Relaxed point defects in HfZr3O8 (I-42m)

Each is one defect in a periodic cell, named by the atoms that it adds and removes. Nearby atoms may have rearranged, and its site needn't be the most stable one. Unless it was free, the lattice is the bulk crystal's, which may come from another functional.

One interstitial F atom (FHf12O96Zr36, charge +1), relaxed in r2SCAN:
145
Lattice="-7.6267 -7.6267 -5.2219 7.6267 -7.6267 -5.2219 5.0844 -5.0844 10.4438" pbc="T T T"
O 1.261 -14.04 -9.422
O -1.292 -13.939 -8.877
Zr -0.021 -12.696 -7.809
O 1.274 -13.986 -6.802
O -1.295 -11.401 -6.806
O 3.75 -11.413 -6.817
O 1.237 -11.453 -6.264
O -3.838 -11.41 -6.265
O -1.259 -13.888 -6.236
Hf 2.507 -12.699 -5.256
Zr -4.977 -9.992 -5.264
Hf -2.575 -12.661 -5.22
Zr -0.015 -10.157 -5.224
Zr 5.024 -10.102 -5.232
O 3.796 -16.551 -4.21
O 1.26 -13.947 -4.198
O -1.246 -11.468 -4.211
O 3.743 -11.46 -4.237
O 1.289 -8.858 -4.213
O -3.723 -8.832 -4.198
O 6.394 -8.842 -4.178
O 3.797 -6.363 -4.207
O -1.271 -6.343 -4.193
O 3.763 -14.027 -3.653
O 1.259 -11.418 -3.659
O -1.23 -8.919 -3.662
O 3.826 -8.898 -3.661
O -3.825 -6.312 -3.65
O 1.275 -6.329 -3.698
O -3.71 -11.456 -3.631
O -6.238 -8.992 -3.638
F 5.873 -11.038 -3.333
Zr 0.055 -7.664 -2.659
Zr 2.494 -15.301 -2.614
Zr 4.981 -12.833 -2.576
Zr 0.016 -12.709 -2.623
Zr -2.513 -10.156 -2.598
Zr 2.567 -10.199 -2.632
Zr -5.061 -7.596 -2.622
Zr 5.059 -7.583 -2.633
Zr 2.543 -5.071 -2.632
Zr -2.565 -5.034 -2.585
Zr 7.644 -10.017 -2.443
O 3.806 -16.525 -1.575
O 1.295 -13.985 -1.578
O 6.386 -13.949 -1.572
O 3.811 -11.463 -1.556
O -1.244 -11.425 -1.576
O 1.239 -8.984 -1.599
O -3.834 -8.9 -1.571
O -1.218 -6.352 -1.598
O 3.844 -6.312 -1.575
O 1.143 -3.904 -1.628
O 6.309 -8.788 -1.506
O 1.319 -6.462 -1.126
O 1.264 -16.504 -1.037
O -1.233 -13.975 -1.028
O 3.874 -13.974 -1.048
O 1.267 -11.464 -1.035
O -3.797 -11.44 -1.021
O 6.428 -11.348 -0.984
O -1.27 -8.888 -1.023
O 3.801 -8.922 -1.033
O 8.848 -8.91 -1.014
O -3.805 -6.32 -1.033
O -1.395 -3.873 -0.953
Hf -0.013 -5.234 -0.231
Hf 0.027 -10.166 -0.062
Zr 2.547 -17.789 -0.008
Hf 5.099 -15.27 0.004
Hf 0.019 -15.236 -0.016
Zr -2.514 -12.701 0.01
Zr 2.555 -12.703 0.007
Zr 7.636 -12.711 -0.006
Hf 5.083 -10.162 0.006
Zr 2.569 -7.653 0.023
Zr -2.556 -7.619 0.017
Zr 7.573 -7.576 0.03
O 1.692 -4.048 0.88
O 3.812 -16.487 1.022
O 1.264 -13.992 1.023
O 6.352 -14.004 1.016
O -1.243 -11.37 1.023
O 3.837 -11.418 1.034
O 8.929 -11.434 1.002
O 1.261 -8.934 1.018
O 3.819 -6.337 1.03
O -1.37 -6.144 1.016
O 6.331 -8.915 1.054
O 0.299 -3.736 1.127
O 1.258 -6.389 1.537
O 1.275 -16.524 1.557
O 6.347 -16.54 1.558
O 3.809 -13.965 1.553
O 8.897 -13.972 1.559
O -1.283 -13.934 1.569
O 1.306 -11.454 1.556
O 6.373 -11.466 1.575
O -3.795 -11.431 1.57
O 3.803 -8.88 1.579
O 8.877 -8.899 1.561
O -1.309 -8.779 1.572
O 6.362 -6.377 1.58
Zr 2.537 -15.239 2.585
Zr 7.6 -15.231 2.581
Zr -0.005 -12.662 2.586
Zr 5.075 -12.707 2.605
Zr 10.171 -12.692 2.591
Zr 2.538 -10.158 2.614
Zr 7.611 -10.174 2.599
Zr -2.529 -10.132 2.588
Zr 0.036 -7.608 2.618
Zr 5.103 -7.64 2.62
Zr 2.598 -5.123 2.631
O 1.247 -13.964 3.643
O 6.342 -13.974 3.64
O -1.264 -11.414 3.635
O 8.903 -11.419 3.632
O 1.269 -8.882 3.648
O 1.338 -3.777 3.592
O 3.806 -11.438 3.653
O 6.359 -8.899 3.659
O 3.858 -6.374 3.675
O 3.794 -13.95 4.183
O 8.864 -13.936 4.174
O 11.45 -11.451 4.185
O 1.286 -11.43 4.186
O 6.357 -11.433 4.173
O -1.286 -8.887 4.195
O 3.794 -8.895 4.211
O 1.321 -6.342 4.178
Hf 7.606 -12.676 5.199
Hf 12.684 -12.7 5.202
Hf 2.599 -12.641 5.196
Zr -0.011 -10.174 5.233
Zr 5.103 -10.144 5.23
Hf 2.552 -7.618 5.233
Hf 2.553 -2.558 5.188
O 1.28 -8.876 6.238
O 6.368 -8.84 6.236
O 3.806 -6.348 6.252
O 3.806 -8.87 6.82
Zr 5.082 -7.59 7.82
O 3.787 -6.365 8.88
O 6.33 -6.34 9.4

One interstitial F atom (FHf12O96Zr36, charge +3), loosely relaxed in r2SCAN:
145
Lattice="-7.6267 -7.6267 -5.2219 7.6267 -7.6267 -5.2219 5.0844 -5.0844 10.4438" pbc="T T T"
O -1.215 -14.021 -8.937
Zr -0.153 -12.57 -7.873
O 1.257 -14.051 -7.774
O 3.817 -11.473 -6.73
O -1.297 -11.405 -6.671
O 1.113 -13.856 -6.351
O 1.344 -16.463 -6.277
O 1.326 -11.361 -6.249
Hf 7.44 -7.788 -5.257
Hf 2.553 -12.686 -5.163
Zr 5.028 -10.21 -5.198
Zr 0.018 -10.141 -5.173
Hf 2.542 -7.635 -5.18
O -3.797 -8.857 -4.15
O -1.3 -6.378 -4.164
O 3.817 -6.364 -4.167
O 3.723 -16.495 -4.139
O 1.251 -13.939 -4.091
O -1.268 -11.481 -4.107
O 3.809 -11.431 -4.113
O 6.298 -8.951 -4.116
O 1.273 -8.861 -4.143
O -6.378 -8.86 -3.736
O -3.868 -6.303 -3.723
O 3.794 -13.951 -3.647
O 6.385 -11.464 -3.604
O -3.82 -11.399 -3.64
O 1.274 -11.426 -3.644
O -1.261 -8.922 -3.631
O 3.783 -8.87 -3.624
O 1.255 -6.334 -3.621
Zr 2.442 -15.171 -2.623
Zr 0 -12.713 -2.606
Zr 5.085 -12.709 -2.559
Zr -2.457 -10.238 -2.592
Zr 2.548 -10.152 -2.589
Zr 7.635 -10.144 -2.597
Zr -4.868 -7.836 -2.646
Zr -0.023 -7.604 -2.589
Zr 5.08 -7.616 -2.559
Zr -2.556 -5.083 -2.601
Zr 2.528 -5.071 -2.579
O 3.722 -6.406 -1.552
O 3.692 -16.414 -1.478
O 6.322 -14.057 -1.534
O 1.245 -13.953 -1.486
O 3.807 -11.425 -1.52
O -3.717 -9.003 -1.478
O 1.277 -8.874 -1.52
O 6.388 -8.901 -1.509
O -1.348 -6.361 -1.538
O 1.3 -3.719 -1.533
O -1.268 -11.459 -1.445
O 3.948 -18.992 -1.09
O 1.278 -11.395 -1.052
O -3.925 -6.415 -1.055
O 3.84 -13.938 -1.004
O 6.323 -11.472 -0.996
O -1.213 -8.87 -1.038
O 3.837 -8.902 -1.001
O 6.224 -6.379 -1.041
O 1.207 -6.304 -1.002
O 3.797 -3.871 -1.002
O -1.247 -3.791 -1.002
Hf 0.096 -10.067 -0.059
Hf 5.087 -15.243 -0.022
Zr 2.557 -12.665 0.009
Hf 5.068 -10.193 0.004
Zr -2.533 -7.602 0.005
Zr 2.551 -7.576 0.007
Hf 5.074 -5.081 0.045
Zr 2.519 -2.541 -0.01
Zr 7.61 -12.724 0.069
Zr 7.561 -7.678 0.069
Hf -0.021 -5.051 0.055
O -1.244 -11.411 0.993
O 3.85 -16.524 1.104
O 6.347 -14.062 1.063
O 1.267 -14.016 1.083
O 3.84 -11.417 1.082
O 8.892 -11.405 1.059
O 6.277 -8.959 1.101
O 1.235 -8.872 1.078
O -1.271 -6.327 1.058
O 3.807 -6.314 1.073
O 1.274 -3.81 1.059
O 6.414 -16.621 1.533
O 1.312 -11.462 1.519
O -3.841 -11.41 1.508
O -1.349 -8.838 1.523
O 1.31 -16.549 1.59
O 3.808 -13.988 1.589
O 8.869 -13.927 1.61
O 6.38 -11.505 1.614
O 3.747 -8.868 1.588
O 8.811 -8.858 1.58
O 6.358 -6.396 1.574
O 1.253 -6.338 1.594
O -1.259 -11.387 2.469
Zr 2.566 -15.28 2.621
Zr 0.185 -12.902 2.551
Zr 10.157 -12.672 2.587
Zr 2.532 -10.174 2.6
Zr -2.788 -9.939 2.565
Zr 5.067 -7.655 2.623
Zr -0.033 -7.611 2.573
Zr 2.53 -5.05 2.625
Zr 7.606 -15.254 2.667
Zr 5.066 -12.72 2.657
Zr 7.594 -10.182 2.656
O 1.341 -14.055 3.736
O 6.368 -13.948 3.687
O 3.752 -11.442 3.69
O 8.956 -11.417 3.689
O 1.229 -8.896 3.704
O 6.313 -8.907 3.701
O 3.8 -6.366 3.699
O 1.271 -3.763 3.684
O -1.227 -13.824 4.12
O 1.156 -11.495 4.129
O -1.373 -9.021 4.148
O 8.878 -13.988 4.221
O 3.841 -13.932 4.227
O 6.374 -11.432 4.23
O 3.771 -8.892 4.221
O 8.82 -8.906 4.214
O 6.331 -6.391 4.163
O 1.275 -6.341 4.212
O 3.76 -3.87 4.18
Hf 2.543 -12.668 5.199
Zr 10.134 -10.176 5.22
Zr 0.163 -9.98 5.204
Hf 2.563 -7.571 5.209
Hf 7.581 -7.63 5.222
Zr 5.011 -5.163 5.175
Hf 2.516 -2.572 5.205
Zr 5.084 -10.163 5.262
F -1.277 -11.462 5.459
O 6.378 -8.89 6.294
O 1.347 -8.801 6.321
O 3.787 -6.373 6.308
O 6.36 -6.369 6.731
O 3.857 -8.927 6.831
Zr 5.094 -7.623 7.827
O 3.83 -6.308 8.929

One interstitial F atom (FHf12O96Zr36, atomic moments summing to 0.9 μB), loosely relaxed in r2SCAN:
145
Lattice="-7.6267 -7.6267 -5.2219 7.6267 -7.6267 -5.2219 5.0844 -5.0844 10.4438" pbc="T T T"
Zr -0.056 -12.676 -7.79
O 1.143 -14.08 -6.85
O -1.328 -11.457 -6.772
O 3.768 -11.404 -6.728
O 1.319 -16.561 -6.259
O 1.228 -11.511 -6.236
O 3.747 -13.992 -6.134
Hf 2.509 -12.69 -5.171
Zr -0.007 -10.19 -5.191
Zr 5.014 -10.182 -5.201
Hf -2.491 -7.707 -5.177
Hf 2.528 -7.623 -5.191
O -1.021 -6.54 -4.306
O 1.269 -13.976 -4.207
O -1.284 -11.498 -4.187
O 3.783 -11.465 -4.156
O -3.826 -9.023 -4.197
O 1.297 -8.924 -4.2
O 6.32 -8.908 -4.201
O 3.826 -6.383 -4.204
O 3.804 -16.542 -4.147
O 1.265 -16.514 -3.654
O -6.425 -8.695 -3.681
O 3.82 -13.993 -3.582
O 1.269 -11.458 -3.616
O 6.337 -11.43 -3.642
O -1.236 -8.994 -3.639
O 3.803 -8.911 -3.632
O 1.364 -6.407 -3.619
O 6.313 -6.339 -3.612
O -4.633 -5.786 -3.353
O -3.068 -7.009 -3.237
Zr 2.533 -15.263 -2.589
Zr -0.023 -12.73 -2.602
Zr 5.076 -12.687 -2.587
Zr -2.555 -10.211 -2.624
Zr 2.52 -10.151 -2.583
Zr 7.638 -10.136 -2.635
Zr -0.038 -7.59 -2.613
Zr 5.068 -7.609 -2.599
Zr -2.652 -5.074 -2.566
Zr 2.54 -5.088 -2.605
Zr -5.011 -7.676 -2.5
O 1.269 -13.971 -1.571
O 6.377 -13.928 -1.57
O -1.289 -11.444 -1.564
O 3.791 -11.44 -1.552
O 1.267 -8.881 -1.569
O 6.378 -8.872 -1.591
O 3.789 -6.357 -1.56
O 1.224 -3.842 -1.585
O 3.788 -16.537 -1.541
O -3.797 -8.99 -1.478
O -1.233 -6.259 -1.546
O 3.832 -19.069 -1.025
O 3.815 -13.986 -0.992
O 1.244 -11.413 -0.975
O 6.337 -11.399 -1.025
O -1.249 -8.862 -1.028
O 3.821 -8.906 -1.019
O 1.252 -6.334 -0.998
O 6.291 -6.35 -0.996
O -1.304 -3.772 -1.032
O 3.789 -3.83 -1.024
Hf -0.099 -0.129 -0.076
Zr 2.543 -17.789 0.012
Hf 5.054 -15.235 0.031
Zr -2.531 -12.719 0.009
Zr 2.536 -12.697 0.022
Zr 7.619 -12.686 -0.003
Hf -5.054 -10.176 0.016
Hf 5.074 -10.165 0.002
Hf -0.019 -10.133 -0.002
Zr -2.545 -7.637 0.044
Zr 2.519 -7.631 -0.006
Zr 7.625 -7.626 -0.036
Hf -0.037 -5.066 -0.024
Hf 5.046 -5.096 0.021
Zr 2.528 -2.558 -0.03
F 6.007 -18.851 0.784
O 1.251 -14.003 1.027
O 6.332 -13.973 1.022
O -1.246 -11.435 1.009
O 3.831 -11.427 1.027
O 8.92 -11.418 1.023
O 1.25 -8.909 1.033
O 6.334 -8.915 1.011
O 3.818 -6.389 1.034
O -1.263 -6.346 1.035
O 1.217 -3.739 1.021
O 3.808 -16.494 1.055
O 6.324 -16.486 1.57
O 3.801 -13.974 1.587
O 8.87 -13.924 1.586
O -3.788 -11.455 1.579
O 6.367 -11.449 1.571
O -1.282 -8.892 1.561
O 3.804 -8.918 1.574
O 6.357 -6.379 1.582
O 1.252 -6.326 1.572
O 3.819 -3.889 1.584
O 1.293 -11.468 1.665
Zr 2.529 -15.241 2.61
Zr 7.619 -15.229 2.594
Zr -0.032 -12.738 2.603
Zr 5.095 -12.722 2.615
Zr 10.146 -12.676 2.621
Zr -2.544 -10.162 2.635
Zr 2.564 -10.175 2.629
Zr 7.626 -10.16 2.601
Zr -0.03 -7.592 2.596
Zr 5.082 -7.643 2.591
Zr 2.529 -5.105 2.636
O 3.812 -11.464 3.622
O -1.205 -11.396 3.619
O 8.919 -11.396 3.642
O 1.209 -8.929 3.644
O 6.34 -8.908 3.638
O 1.246 -3.82 3.631
O 1.285 -13.951 3.655
O 6.361 -14.005 3.654
O 3.806 -6.386 3.653
O 3.827 -14.026 4.191
O 8.908 -13.931 4.202
O 6.388 -11.46 4.189
O 3.78 -8.91 4.184
O 8.875 -8.876 4.204
O -1.326 -8.813 4.165
O 1.284 -6.37 4.198
O 6.364 -6.37 4.194
O 3.771 -3.864 4.212
O 1.328 -11.426 4.454
Zr 5.097 -10.175 5.2
Zr 0.03 -10.022 5.164
Hf 2.578 -7.594 5.191
Hf 7.623 -7.626 5.221
O 6.359 -8.886 6.245
O 1.314 -8.776 6.241
O 3.815 -6.411 6.263
O 3.822 -9.013 6.795
O 8.891 -8.903 6.8
O 6.34 -6.367 6.784
Zr 5.048 -7.677 7.803
O 3.852 -6.306 8.874
O 6.342 -6.362 9.38

One interstitial Al atom (AlHf5O40Zr15, charge +3), relaxed in r2SCAN:
61
Lattice="7.6267 2.5422 -5.2219 -2.5422 7.6267 -5.2219 7.6267 2.5422 5.2219" pbc="T T T"
Zr 4.963 7.736 -7.871
Zr 7.648 10.196 -7.909
O 6.309 6.377 -6.98
O 3.733 8.954 -6.654
O 6.228 8.933 -6.357
O 3.722 6.367 -6.255
O 1.188 8.751 -6.218
O 8.867 11.402 -6.236
Hf 7.627 7.626 -5.862
Hf 7.588 2.573 -5.161
Zr 5.159 5.157 -5.181
Zr 10.093 10.099 -5.18
Hf 2.621 7.712 -5.13
O 1.3 6.418 -4.369
O 6.586 6.567 -4.442
O 8.659 8.696 -4.441
O 3.832 3.791 -4.085
O 8.892 3.797 -4.06
O 11.422 11.466 -4.084
O 3.848 8.893 -4.021
O 3.911 6.342 -3.665
O 11.337 8.914 -3.663
O 1.248 3.858 -3.644
O 6.332 3.891 -3.631
O -1.247 6.311 -3.641
O 8.924 11.365 -3.632
O 8.928 6.329 -3.485
O 6.321 8.93 -3.481
Al 7.625 7.628 -3.207
Zr 5.085 2.545 -2.628
Zr 2.663 4.977 -2.648
Zr 7.736 4.903 -2.482
Zr 10.354 7.536 -2.474
Zr 4.898 7.716 -2.474
Zr 7.52 10.353 -2.484
O 6.668 6.67 -1.93
O 8.585 8.583 -1.929
O 1.317 6.337 -1.755
O 1.202 1.344 -1.425
O 8.967 3.739 -1.423
O 3.892 3.758 -1.432
O 11.531 6.335 -1.379
O 3.722 8.92 -1.379
O 1.396 3.779 -1.136
O 6.44 3.964 -0.995
O 3.904 6.347 -1.034
O 14.014 6.398 -1.014
O 8.986 6.273 -0.944
O 6.264 8.981 -0.941
Zr 7.625 7.628 -0.021
Zr 2.538 2.512 0.056
Zr 7.632 2.576 0.06
Hf 5.004 5.001 0.091
Hf 10.208 5.059 0.06
O 6.324 6.296 0.852
O 3.778 3.82 1.201
O 8.905 3.834 1.163
O 3.857 1.303 1.566
O 6.312 3.783 1.567
Zr 7.606 5.061 2.537
Zr 5.083 2.543 2.71

One interstitial Al atom (AlHf5O40Zr15, charge +1), loosely relaxed in r2SCAN:
61
Lattice="7.6267 2.5422 -5.2219 -2.5422 7.6267 -5.2219 7.6267 2.5422 5.2219" pbc="T T T"
Zr 5.122 7.672 -7.785
Zr 7.659 10.117 -7.766
O 6.371 6.353 -6.691
O 3.774 8.846 -6.689
O 6.367 8.965 -6.29
O 3.747 6.235 -6.211
O 8.871 11.273 -6.224
Hf 2.553 7.675 -5.377
Hf 7.465 7.601 -5.28
Zr 5.155 5.14 -5.181
Zr 5.081 10.158 -5.042
Zr 10.282 10.364 -4.973
O 9.158 8.549 -4.491
O 3.758 3.773 -4.366
O 1.32 6.38 -4.369
O 6.424 6.375 -4.1
O 3.783 8.83 -4.09
O 8.798 3.608 -4.005
O 11.538 11.651 -3.998
O 6.598 8.825 -3.774
O 6.218 3.942 -3.655
O 3.944 6.4 -3.707
O -1.133 6.221 -3.643
O 8.938 11.378 -3.607
O 8.983 6.121 -3.49
O 11.325 9.153 -3.463
Zr 2.536 5.076 -3.188
Zr 7.586 5.033 -2.572
Zr 10.161 7.631 -2.585
Zr 5.156 7.785 -2.629
Zr 5.054 2.588 -2.545
Zr 7.464 10.286 -2.53
O 3.753 4.109 -1.763
O 1.361 6.085 -1.767
O 11.399 6.182 -1.748
O 8.921 9.074 -1.742
O 8.941 3.862 -1.481
O 6.338 6.349 -1.473
O 1.282 1.382 -1.315
O 3.795 8.793 -1.309
O 6.357 3.736 -1.081
O 13.951 6.324 -1.073
O 6.371 8.932 -1.064
O 3.841 1.457 -1
O 8.948 6.475 -1.005
O 1.319 3.806 -0.818
O 3.783 6.381 -0.789
Al 2.546 5.096 -0.502
Hf 10.142 5.041 -0.163
Hf 5.248 5.091 -0.074
Zr 7.538 7.567 0.04
Zr 2.422 2.357 0.242
O 3.546 4.173 0.734
O 8.924 3.868 1.121
O 6.265 6.331 1.123
O 6.102 3.871 1.435
O 8.755 6.297 1.496
O 3.77 1.322 1.604
Zr 7.538 4.914 2.577
Zr 5.232 2.42 2.695
Hf 7.619 2.548 5.139

One interstitial Al atom (AlHf5O40Zr15, charge +2, atomic moments summing to 0.7 μB), loosely relaxed in r2SCAN:
61
Lattice="7.6267 2.5422 -5.2219 -2.5422 7.6267 -5.2219 7.6267 2.5422 5.2219" pbc="T T T"
Zr 5.124 7.654 -7.785
Zr 7.697 10.11 -7.774
O 6.356 6.341 -6.662
O 3.829 8.9 -6.672
O 3.752 6.31 -6.244
O 6.441 8.916 -6.243
O 8.843 11.34 -6.229
Zr 5.112 5.065 -5.274
Hf 2.648 7.719 -5.271
Zr 5.09 10.158 -5.219
Hf 7.624 2.543 -5.124
Hf 7.448 7.506 -5.14
Zr 10.245 10.354 -5.054
O 9.174 8.574 -4.532
O 3.785 3.74 -4.378
O 1.289 6.42 -4.382
O 6.308 6.291 -4.065
O 3.837 8.939 -4.069
O 8.856 3.7 -3.997
O 11.476 11.563 -3.992
O 3.852 6.469 -3.765
O 6.543 8.781 -3.676
O 6.293 3.841 -3.648
O 8.85 6.244 -3.569
O -1.214 6.327 -3.646
O 8.912 11.357 -3.616
O 11.452 9.03 -3.545
Zr 2.534 5.077 -3.224
Zr 7.585 5.049 -2.566
Zr 10.162 7.63 -2.625
Zr 5.112 7.691 -2.577
Zr 5.017 2.594 -2.549
Zr 7.502 10.24 -2.515
O 3.653 4.043 -1.804
O 1.463 6.157 -1.808
O 11.48 6.317 -1.742
O 8.844 8.936 -1.741
O 8.885 3.802 -1.458
O 1.297 1.348 -1.354
O 6.352 6.359 -1.445
O 3.783 8.824 -1.353
O 3.869 1.385 -1.004
O 6.284 3.784 -1.026
O 14.02 6.3 -1.035
O 8.947 6.397 -1.038
O 6.305 8.949 -1.036
O 1.272 3.816 -0.876
O 3.827 6.372 -0.846
Al 2.545 5.095 -0.56
Hf 10.054 4.994 -0.061
Zr 7.585 7.638 -0.054
Hf 5.265 5.181 0.067
Zr 2.46 2.363 0.162
O 3.526 4.144 0.695
O 8.874 3.768 1.146
O 6.375 6.418 1.153
O 8.837 6.238 1.441
O 6.152 3.924 1.543
O 3.796 1.346 1.6
Zr 7.585 5.008 2.636
Zr 5.198 2.469 2.71
